Relaxed surfaces of V3W2C3 (I4/mmm)

Miller indices refer to the conventional cell with roughly a = 3.0 Å, c = 19.5 Å. A slab's termination, or an adsorbate's site, needn't be the most stable one. Unless it was free, the lattice is the bulk crystal's, which may come from another functional.

A (001) slab (6 C, 6 V and 4 W atoms), relaxed in PBEsol with the first 7 atoms held:
16
Lattice="2.8901 0 0 0 2.8901 0 0 0 33.2205" pbc="T T F"
W 1.445 1.445 13.486
C 1.445 1.445 15.503
V 0 0 15.624
C 0 0 17.597
V 1.445 1.445 17.597
V 0 0 19.57
C 1.445 1.445 19.69
C 1.445 1.445 7.38
V 0 0 7.53
V 1.445 1.445 9.438
C 0 0 9.47
W 0 0 11.51
W 1.445 1.445 21.711
W 0 0 23.738
V 1.445 1.445 25.694
C 0 0 25.849
